Relaxed surfaces of W2B (I4/mcm)

Miller indices refer to the conventional cell with roughly a = 5.6 Å, c = 4.7 Å. A slab's termination, or an adsorbate's site, needn't be the most stable one. Unless it was free, the lattice is the bulk crystal's, which may come from another functional.

A (001) slab (8 B and 16 W atoms), relaxed in RPBE with the first 14 atoms held:
24
Lattice="5.6051 0 0 0 5.6051 0 0 0 23.1473" pbc="T T F"
B 0 0 6.597
B 2.803 2.803 6.597
W 3.771 0.968 7.334
W 0.968 1.834 7.334
W 4.637 3.771 7.334
W 1.834 4.637 7.334
B 0 0 8.522
B 2.803 2.803 8.522
W 1.849 0.953 9.723
W 4.652 1.849 9.723
W 0.953 3.756 9.723
W 3.756 4.652 9.723
B 0 0 10.924
B 2.803 2.803 10.924
W 3.768 0.965 12.142
W 0.965 1.837 12.142
W 4.64 3.768 12.142
W 1.837 4.64 12.142
B 0 0 13.429
B 2.803 2.803 13.429
W 1.83 0.973 14.461
W 4.632 1.83 14.461
W 0.973 3.776 14.461
W 3.776 4.632 14.461

A (001) slab with CO added as an adsorbate (8 B, 1 C, 1 O and 16 W atoms), relaxed in RPBE with the first 14 atoms held:
26
Lattice="5.6051 0 0 0 5.6051 0 0 0 23.1473" pbc="T T F"
B 0 0 6.597
B 2.803 2.803 6.597
W 3.771 0.968 7.334
W 0.968 1.834 7.334
W 4.637 3.771 7.334
W 1.834 4.637 7.334
B 0 0 8.522
B 2.803 2.803 8.522
W 1.849 0.953 9.723
W 4.652 1.849 9.723
W 0.953 3.756 9.723
W 3.756 4.652 9.723
B 0 0 10.924
B 2.803 2.803 10.924
W 3.756 0.964 12.135
W 0.985 1.853 12.149
W 4.628 3.742 12.141
W 1.854 4.632 12.153
B 5.6 0.017 13.202
B 2.794 2.782 13.467
W 1.776 0.962 14.519
W 4.616 1.839 14.477
W 0.966 3.824 14.461
W 3.815 4.671 14.472
C 5.545 5.463 15.424
O 0.281 0.959 16.13

A (001) slab with CO added as an adsorbate (8 B, 1 C, 1 O and 16 W atoms), relaxed in RPBE with the first 14 atoms held:
26
Lattice="5.6051 0 0 0 5.6051 0 0 0 23.1473" pbc="T T F"
B 0 0 6.597
B 2.803 2.803 6.597
W 3.771 0.968 7.334
W 0.968 1.834 7.334
W 4.637 3.771 7.334
W 1.834 4.637 7.334
B 0 0 8.522
B 2.803 2.803 8.522
W 1.849 0.953 9.723
W 4.652 1.849 9.723
W 0.953 3.756 9.723
W 3.756 4.652 9.723
B 0 0 10.924
B 2.803 2.803 10.924
W 0.969 1.849 12.134
W 4.654 3.755 12.12
W 1.851 4.65 12.135
W 3.771 0.984 12.182
B 5.572 0.036 13.396
B 2.798 2.821 13.44
W 0.922 3.784 14.37
W 1.748 1.002 14.499
W 3.739 4.68 14.506
W 4.603 1.864 14.564
C 3.427 0.435 15.878
O 3.121 1.641 16.29

A (001) slab (8 B and 16 W atoms), relaxed in RPBE with the first 14 atoms held:
24
Lattice="5.6051 0 0 0 5.6051 0 0 0 23.1473" pbc="T T F"
B 0 0 6.597
B 2.803 2.803 6.597
W 3.771 0.968 7.334
W 0.968 1.834 7.334
W 4.637 3.771 7.334
W 1.834 4.637 7.334
B 0 0 8.522
B 2.803 2.803 8.522
W 1.849 0.953 9.723
W 4.652 1.849 9.723
W 0.953 3.756 9.723
W 3.756 4.652 9.723
B 0 0 10.924
B 2.803 2.803 10.924
W 3.754 0.987 12.142
W 0.989 1.852 12.143
W 4.618 3.751 12.142
W 1.854 4.617 12.143
B 0.001 5.604 13.265
B 2.803 2.8 13.583
W 1.772 0.896 14.463
W 4.707 1.768 14.462
W 0.901 3.835 14.463
W 3.838 4.702 14.462
